Relaxed structures from a DFT study of the reaction O-H* + RuCp2 → O-Ru(C5H5)* + CpH (first ligand exchange) on α-cristobalite SiO2(101) with 4.9 single silanols per nm²

They can include metastable forms and reference structures, such as a clean host or a free molecule. Learned potentials proposed many of the starting structures, and made any amorphous part.

A slab (C5H20O64RuSi32), relaxed in r2SCAN+rVV10 with the first 40 atoms held:
122
Lattice="12.8567 0 0 -2.0524 12.6918 0 0 0 25" pbc="T T F"
H 7.08 2.814 6
H 3.353 5.987 6
H -0.375 9.16 6
H 8.755 12.333 6
H 1.73 0.184 6.474
H 10.859 3.357 6.474
H 7.132 6.53 6.474
H 3.405 9.703 6.474
O 5.86 1.102 7.332
O 2.133 4.275 7.332
O 11.262 7.448 7.332
O 7.535 10.621 7.332
Si 6.589 2.542 7.355
Si 2.862 5.715 7.355
Si -0.866 8.888 7.355
Si 8.264 12.061 7.355
Si 2.254 0.295 7.843
O 9.267 0.518 7.774
Si 11.383 3.467 7.843
O 5.539 3.691 7.774
Si 7.656 6.64 7.843
O 1.812 6.864 7.774
Si 3.929 9.813 7.843
O 10.941 10.037 7.774
O 0 2.816 7.898
O 9.129 5.989 7.898
O 5.402 9.162 7.898
O 1.675 12.335 7.898
Si 5.232 0.017 8.345
O 2.383 1.84 8.29
Si 1.505 3.19 8.345
O 11.512 5.013 8.29
Si 10.634 6.363 8.345
O 7.785 8.186 8.29
Si 6.907 9.536 8.345
O 4.058 11.358 8.29
O 7.806 2.577 8.414
O 4.078 5.75 8.414
O 0.351 8.923 8.414
O 9.481 12.096 8.414
Si 9.101 1.72 8.852
O 10.406 2.672 8.864
Si 5.376 4.889 8.861
O 6.679 5.847 8.862
Si 1.651 8.066 8.853
O 2.954 9.02 8.865
Si 10.782 11.24 8.854
O -0.773 12.193 8.864
O 5.275 0.671 9.808
O 1.534 3.823 9.827
O 10.647 6.994 9.83
O 6.922 10.171 9.828
O 8.879 1.152 10.349
O 5.176 4.33 10.363
O 1.45 7.523 10.363
O 10.605 10.683 10.366
Si 4.543 0.47 11.222
O -0.015 2.215 11.208
O 9.146 5.361 11.249
O 5.461 8.508 11.249
O 1.699 11.736 11.189
Si 0.853 3.59 11.267
Si 9.962 6.761 11.266
Si 6.238 9.93 11.263
O 3.54 1.69 11.483
O -0.131 4.84 11.572
O 8.972 7.997 11.591
O 5.215 11.138 11.584
Si 9.329 1.367 11.889
Si 5.59 4.514 11.922
Si 1.895 7.752 11.904
Si 11.028 10.931 11.91
O 10.801 0.759 12.129
O 7.08 3.939 12.175
O 3.363 7.157 12.18
O -0.352 10.358 12.229
O 9.446 2.932 12.271
O 5.702 6.086 12.306
O 2.005 9.328 12.271
Si 1.206 10.721 12.346
O -1.733 12.5 12.275
O 5.699 0.45 12.355
Si 12.336 1.188 12.356
O 1.966 3.541 12.428
Si 8.625 4.319 12.389
O 11.113 6.764 12.404
Si 4.92 7.489 12.399
O 7.394 9.96 12.398
Si -0.397 5.927 12.74
Si 8.724 9.107 12.744
Si 4.955 12.272 12.714
O 8.282 0.567 12.834
Si 3.298 2.656 12.791
O 4.544 3.715 12.849
O 0.829 6.98 12.846
O 9.976 10.132 12.847
O 12.538 1.903 13.809
O 8.878 5.01 13.847
O 5.16 8.205 13.849
O 1.533 11.464 13.79
H 2.482 11.531 14.008
O 3.082 1.788 14.087
O -0.709 5.163 14.145
O 4.545 11.534 14.116
H 0.537 1.708 14.234
H -0.383 4.257 14.221
H 9.787 4.959 14.174
H 6.064 8.161 14.188
O 8.401 8.369 14.161
H 8.728 7.47 14.276
H 4.884 10.642 14.26
Ru 2.412 0.201 15.142
H 10.446 12.269 15.318
H -0.668 10.299 15.869
C -1.516 12.37 15.916
C -0.6 11.317 16.222
C 1.006 0.897 16.534
H 0.504 1.854 16.533
C 0.464 11.877 16.983
C 2.245 0.589 17.177
H 1.347 11.354 17.321
H 2.883 1.289 17.696

A slab (C5H20O64RuSi32), relaxed in r2SCAN+rVV10 with the first 40 atoms held:
122
Lattice="12.8567 0 0 -2.0524 12.6918 0 0 0 25" pbc="T T F"
H 7.08 2.814 6
H 3.353 5.987 6
H -0.375 9.16 6
H 8.755 12.333 6
H 1.73 0.184 6.474
H 10.859 3.357 6.474
H 7.132 6.53 6.474
H 3.405 9.703 6.474
O 5.86 1.102 7.332
O 2.133 4.275 7.332
O 11.262 7.448 7.332
O 7.535 10.621 7.332
Si 6.589 2.542 7.355
Si 2.862 5.715 7.355
Si -0.866 8.888 7.355
Si 8.264 12.061 7.355
Si 2.254 0.294 7.843
O 9.266 0.518 7.774
Si 11.383 3.467 7.843
O 5.539 3.691 7.774
Si 7.656 6.64 7.843
O 1.812 6.864 7.774
Si 3.929 9.813 7.843
O 10.942 10.037 7.774
O 0 2.816 7.898
O 9.129 5.989 7.898
O 5.402 9.162 7.898
O 1.675 12.335 7.898
Si 5.232 0.017 8.345
O 2.383 1.84 8.29
Si 1.505 3.19 8.345
O 11.512 5.013 8.29
Si 10.634 6.363 8.345
O 7.785 8.186 8.29
Si 6.907 9.536 8.345
O 4.058 11.358 8.29
O 7.806 2.577 8.414
O 4.078 5.75 8.414
O 0.351 8.923 8.414
O 9.48 12.096 8.414
Si 9.105 1.72 8.852
O 10.406 2.676 8.864
Si 5.376 4.889 8.854
O 6.678 5.848 8.865
Si 1.652 8.067 8.858
O 2.956 9.019 8.862
Si 10.781 11.238 8.853
O -0.778 12.197 8.862
O 5.274 0.692 9.8
O 1.519 3.824 9.83
O 10.646 7.002 9.826
O 6.898 10.174 9.831
O 5.182 4.296 10.344
O 10.587 10.662 10.35
O 8.921 1.147 10.355
O 1.478 7.515 10.369
O 1.697 11.716 11.119
Si 4.531 0.434 11.203
O 9.141 5.384 11.249
O -0.005 2.229 11.261
Si 0.837 3.614 11.273
Si 9.955 6.786 11.261
O 5.448 8.542 11.295
Si 6.233 9.956 11.28
O 3.52 1.657 11.495
O -0.134 4.866 11.595
O 8.956 8.016 11.58
O 5.217 11.17 11.62
Si 9.372 1.386 11.892
Si 5.618 4.512 11.889
Si 1.91 7.786 11.911
Si 11.069 10.901 11.881
O -0.32 10.311 12.147
O 10.829 0.776 12.196
O 9.48 2.956 12.246
O 7.098 3.932 12.169
O 5.713 6.084 12.233
O 3.366 7.159 12.23
O -1.699 12.477 12.22
O 5.693 0.485 12.337
O 2.032 9.35 12.259
Si 12.384 1.157 12.39
O 1.982 3.588 12.419
Si 8.642 4.33 12.382
O 11.104 6.797 12.401
Si 4.931 7.481 12.417
O 7.406 10 12.398
Si 1.229 10.765 12.375
Si 3.307 2.699 12.718
Si -0.401 5.975 12.745
Si 8.733 9.135 12.733
Si 4.955 12.342 12.701
O 8.296 0.612 12.834
O 4.567 3.715 12.827
O 10.004 10.126 12.834
O 0.833 7.014 12.851
O 1.581 11.57 13.701
O 8.888 5.001 13.849
O -0.206 1.802 13.864
O 5.23 8.088 13.898
H 3.271 0.918 14.068
O 3.011 1.858 14.078
O 8.378 8.401 14.148
H 0.712 1.751 14.168
H 9.8 4.967 14.168
O -0.735 5.241 14.163
H 6.163 8.117 14.152
O 4.597 11.665 14.174
H -0.317 4.391 14.335
H 8.772 7.537 14.311
H 5.305 11.173 14.602
Ru 2.748 10.781 15.199
H 3.049 7.983 15.295
H 0.57 9.031 15.634
C 2.796 8.831 15.914
C 1.48 9.391 16.091
C 3.73 9.603 16.682
H 4.791 9.419 16.757
C 1.615 10.544 16.925
H 0.821 11.215 17.219
C 3.009 10.675 17.283
H 3.431 11.464 17.888

A slab (C5H20O64RuSi32), relaxed in r2SCAN+rVV10 with the first 40 atoms held:
122
Lattice="12.8567 0 0 -2.0524 12.6918 0 0 0 25" pbc="T T F"
H 7.08 2.814 6
H 3.353 5.987 6
H -0.375 9.16 6
H 8.755 12.333 6
H 1.73 0.184 6.474
H 10.859 3.357 6.474
H 7.132 6.53 6.474
H 3.405 9.703 6.474
O 5.86 1.102 7.332
O 2.133 4.275 7.332
O 11.262 7.448 7.332
O 7.535 10.621 7.332
Si 6.589 2.542 7.355
Si 2.862 5.715 7.355
Si -0.866 8.888 7.355
Si 8.264 12.061 7.355
Si 2.254 0.294 7.843
O 9.266 0.518 7.774
Si 11.383 3.467 7.843
O 5.539 3.691 7.774
Si 7.656 6.64 7.843
O 1.812 6.864 7.774
Si 3.929 9.813 7.843
O 10.942 10.037 7.774
O 0 2.816 7.898
O 9.129 5.989 7.898
O 5.402 9.162 7.898
O 1.675 12.335 7.898
Si 5.232 0.017 8.345
O 2.383 1.84 8.29
Si 1.505 3.19 8.345
O 11.512 5.013 8.29
Si 10.634 6.363 8.345
O 7.785 8.186 8.29
Si 6.907 9.536 8.345
O 4.058 11.358 8.29
O 7.806 2.577 8.414
O 4.078 5.75 8.414
O 0.351 8.923 8.414
O 9.48 12.096 8.414
Si 9.105 1.719 8.85
O 10.407 2.675 8.864
Si 5.376 4.892 8.855
O 6.681 5.845 8.865
Si 1.649 8.066 8.852
O 2.954 9.017 8.865
Si 10.781 11.24 8.851
O -0.774 12.195 8.863
O 5.279 0.663 9.817
O 1.543 3.828 9.826
O 10.633 6.982 9.836
O 6.92 10.164 9.831
O 8.913 1.13 10.34
O 5.171 4.329 10.358
O 1.429 7.512 10.354
O 10.598 10.676 10.353
O 0.065 2.163 11.213
O 1.806 11.634 11.197
Si 4.617 0.375 11.251
Si 0.87 3.569 11.263
O 9.193 5.354 11.321
Si 9.992 6.764 11.301
O 5.499 8.49 11.278
Si 6.28 9.914 11.288
O 3.564 1.557 11.579
O -0.134 4.78 11.609
O 9.001 7.987 11.648
O 5.245 11.102 11.641
Si 9.393 1.338 11.871
Si 5.648 4.499 11.897
Si 1.937 7.682 11.882
Si 11.093 10.89 11.881
O 3.408 7.048 12.049
O 10.869 0.729 12.108
O 7.117 3.871 12.113
O -0.29 10.274 12.105
O 9.506 2.903 12.248
O 5.754 6.051 12.333
O 2.074 9.24 12.307
O -1.638 12.458 12.26
O 5.76 0.4 12.387
Si 12.408 1.127 12.352
O 2.024 3.539 12.399
Si 8.655 4.27 12.403
O 11.179 6.764 12.4
Si 4.938 7.442 12.385
O 7.448 9.939 12.401
Si 1.257 10.632 12.352
Si 3.346 2.669 12.735
O 8.354 0.554 12.825
O 4.611 3.673 12.835
Si -0.365 5.896 12.763
O 0.905 6.896 12.845
Si 8.79 9.121 12.796
O 10.054 10.126 12.845
Si 5.032 12.233 12.791
O -0.254 1.832 13.815
O 1.463 11.377 13.797
O 8.768 4.85 13.913
O 5.165 8.057 13.874
H 4.957 8.986 14.028
H 3.252 0.954 14.149
O 3.056 1.901 14.148
H 2.369 11.356 14.137
H 0.641 1.782 14.177
H -0.45 4.228 14.245
O -0.671 5.164 14.181
H 9.63 5.156 14.218
O 4.764 11.519 14.214
O 8.646 8.478 14.272
H 6.357 2.503 14.499
H 7.828 8.008 14.459
H 8.806 1.964 15.522
C 6.564 2.065 15.464
Ru 6.781 0.02 15.773
C 7.861 1.785 16.014
H 4.517 1.679 16.294
C 5.588 1.629 16.425
C 7.675 1.199 17.31
C 6.28 1.111 17.562
H 8.46 0.839 17.957
H 5.822 0.664 18.431
